Relaxed structures from a DFT study of one Ga atom on free-standing graphene with a single C vacancy

They can include metastable forms and reference structures, such as a clean host or a free molecule. Learned potentials proposed many of the starting structures, and made any amorphous part.

A slab (C71Ga), relaxed in r2SCAN+rVV10:
72
Lattice="14.7285 0 0 -7.3642 12.7552 0 0 0 14" pbc="T T F"
C -0.005 8.503 6.049
C -1.232 6.378 6.109
C 1.224 6.377 6.112
C -1.232 7.793 6.057
C 1.224 7.794 6.071
C -2.46 8.5 6.102
C 2.451 8.502 6.133
C -0.004 9.921 6.067
C -1.23 10.63 6.104
C 1.222 10.628 6.131
C 7.361 0.002 6.16
C 7.361 1.417 6.201
C 6.131 2.126 6.231
C 6.134 3.542 6.23
C 8.589 3.542 6.245
C 4.904 4.247 6.233
C 7.36 4.251 6.223
C -2.461 5.671 6.162
C -0.004 5.671 6.163
C 2.454 5.672 6.16
C 4.907 5.668 6.203
C 7.361 5.668 6.243
C 9.814 5.667 6.204
C 3.68 6.376 6.162
C 8.586 6.378 6.246
C 11.04 6.375 6.156
C -3.685 7.79 6.155
C 3.676 7.79 6.183
C -2.457 9.919 6.153
C 2.447 9.918 6.196
C -1.226 12.046 6.152
C 1.22 12.046 6.181
C 4.92 -0.001 6.276
C 9.801 -0.001 6.323
C 4.907 1.416 6.317
C 8.592 2.124 6.252
C 3.679 3.544 6.321
C 11.044 3.542 6.349
C 9.818 4.248 6.25
C 2.459 4.264 6.285
C 12.262 4.262 6.301
C 6.135 6.38 6.251
C 8.589 7.793 6.341
C 4.897 8.488 6.324
C 9.822 8.489 6.292
C -3.673 10.621 6.341
C 9.815 1.415 6.358
C -0.005 4.268 6.356
C 6.132 7.793 6.356
C -4.892 9.891 6.449
C 3.661 10.619 6.397
C -3.651 12.042 6.436
C 3.67 2.121 6.458
C 11.05 2.121 6.5
C -1.244 3.576 6.466
C 1.237 3.576 6.45
C 7.36 8.511 6.493
C 4.882 9.89 6.496
C 3.641 12.04 6.498
C 2.471 1.427 6.761
C 12.252 1.428 6.81
C 1.241 2.212 6.833
C 7.362 9.897 6.795
C -6.075 10.571 6.836
C -4.831 12.728 6.818
C -1.245 2.214 6.86
C 6.067 10.57 6.874
C 4.822 12.724 6.882
C 0.002 1.681 7.222
C -5.911 11.917 7.202
C 5.907 11.912 7.251
Ga 0.008 0.002 7.951
